Relaxed structures: Im-3m Na(110) on P63/mmc Ho(10-11)

9 cells of Na(110) on 5 of Ho(10-11), with [1-11] along [4-51-3]; the film is strained by +1.3% and +1.3% in the plane and −0.9% along its normal. The learned potential PET-MAD placed the film on the substrate, for up to three pairs of terminations. DFT then relaxed up to 6 Å on each side of the interface, with the rest of the substrate held and the rest of the film rigid, and the same atoms of each slab alone.

The interface (Ho50Na36), relaxed in r2SCAN+rVV10:
86
Lattice="-8.9868 -6.358 0 8.9868 -6.358 0 0 0 38.4" pbc="T T F"
Ho 0.003 -11.705 7.682
Ho -5.389 -5.347 7.682
Ho -1.794 -5.347 7.682
Ho 1.801 -5.347 7.682
Ho 5.396 -5.347 7.682
Ho -3.597 -8.29 8.124
Ho -0.002 -8.29 8.124
Ho 3.593 -8.29 8.124
Ho -1.8 -1.932 8.124
Ho 1.795 -1.932 8.124
Ho -1.797 -10.222 10.316
Ho 1.798 -10.222 10.316
Ho -3.595 -3.864 10.316
Ho 0 -3.864 10.316
Ho 3.595 -3.864 10.316
Ho -5.393 -6.803 10.79
Ho -1.798 -6.803 10.79
Ho 1.796 -6.803 10.79
Ho 5.391 -6.803 10.79
Ho -0.001 -0.446 10.79
Ho -3.595 -8.706 13.147
Ho 0 -8.706 13.147
Ho 3.595 -8.706 13.147
Ho -1.797 -2.348 13.147
Ho 1.797 -2.348 13.147
Ho -7.189 -5.273 13.6
Ho -3.595 -5.273 13.6
Ho 0 -5.273 13.6
Ho 3.595 -5.273 13.6
Ho 7.189 -5.273 13.6
Ho -5.397 -7.162 15.9
Ho -1.781 -7.167 15.888
Ho 1.799 -7.16 15.889
Ho 5.403 -7.161 15.885
Ho 0.016 -0.798 15.893
Ho -3.607 -10.129 16.303
Ho -0.003 -10.149 16.329
Ho 3.574 -10.135 16.313
Ho -1.805 -3.779 16.301
Ho 1.786 -3.789 16.316
Ho -3.583 -5.671 18.515
Ho 3.636 -5.686 18.533
Ho 7.172 -5.645 18.546
Ho -7.158 -5.659 18.616
Ho -0.014 -5.636 18.569
Ho -5.47 -8.627 18.924
Ho -1.867 -8.594 18.899
Ho 5.345 -8.639 18.878
Ho 1.701 -8.544 18.927
Ho -0.085 -2.195 18.901
Na 0.147 -11.012 21.651
Na 2.174 -5.429 21.715
Na -1.728 -4.168 21.655
Na -3.636 -10.047 21.771
Na -4.572 -6.431 21.821
Na 6.413 -7.031 21.881
Na 3.417 -9.254 21.96
Na -0.606 -7.514 21.974
Na 1.373 -1.77 22.037
Na -1.631 -10.441 24.842
Na 4.333 -6.25 24.809
Na -6.642 -5.491 24.808
Na 0.34 -4.75 24.828
Na 1.362 -8.317 24.876
Na -2.639 -6.932 24.899
Na -3.567 -3.418 24.868
Na 3.405 -2.706 24.851
Na -0.664 -1.239 24.925
Na 0.375 -11.131 27.783
Na -3.619 -9.718 27.783
Na 3.37 -9.012 27.783
Na -0.624 -7.599 27.783
Na 6.366 -6.893 27.783
Na -4.618 -6.186 27.783
Na 2.372 -5.48 27.783
Na -1.622 -4.067 27.783
Na 1.373 -1.947 27.783
Na -1.622 -10.421 30.711
Na 1.373 -8.301 30.711
Na -2.621 -6.888 30.711
Na 4.369 -6.182 30.711
Na -6.615 -5.476 30.711
Na 0.375 -4.769 30.711
Na -3.619 -3.356 30.711
Na 3.371 -2.65 30.711
Na -0.624 -1.237 30.711

The strained slab of Im-3m Na(110) alone (Na36), relaxed in r2SCAN+rVV10:
36
Lattice="-8.9868 -6.358 0 8.9868 -6.358 0 0 0 22.4" pbc="T T F"
Na 0.338 -11.144 6.824
Na -4.589 -6.253 6.833
Na 2.363 -5.522 6.826
Na -1.606 -4.091 6.827
Na -3.59 -9.779 6.852
Na 3.371 -9.067 6.857
Na -0.627 -7.618 6.883
Na 6.362 -6.942 6.855
Na 1.368 -1.952 6.88
Na -1.611 -10.441 9.737
Na 1.377 -8.322 9.735
Na -2.634 -6.92 9.741
Na 4.359 -6.21 9.71
Na -6.625 -5.494 9.683
Na 0.371 -4.785 9.715
Na -3.604 -3.389 9.72
Na 3.379 -2.678 9.725
Na -0.64 -1.257 9.743
Na 0.387 -11.121 12.648
Na -3.607 -9.708 12.648
Na 3.383 -9.001 12.648
Na -0.611 -7.588 12.648
Na 6.379 -6.882 12.648
Na -4.605 -6.176 12.648
Na 2.384 -5.469 12.648
Na -1.61 -4.056 12.648
Na 1.386 -1.937 12.648
Na -1.61 -10.41 15.576
Na 1.386 -8.291 15.576
Na -2.608 -6.878 15.576
Na 4.382 -6.172 15.576
Na -6.602 -5.465 15.576
Na 0.388 -4.759 15.576
Na -3.607 -3.346 15.576
Na 3.383 -2.639 15.576
Na -0.611 -1.226 15.576
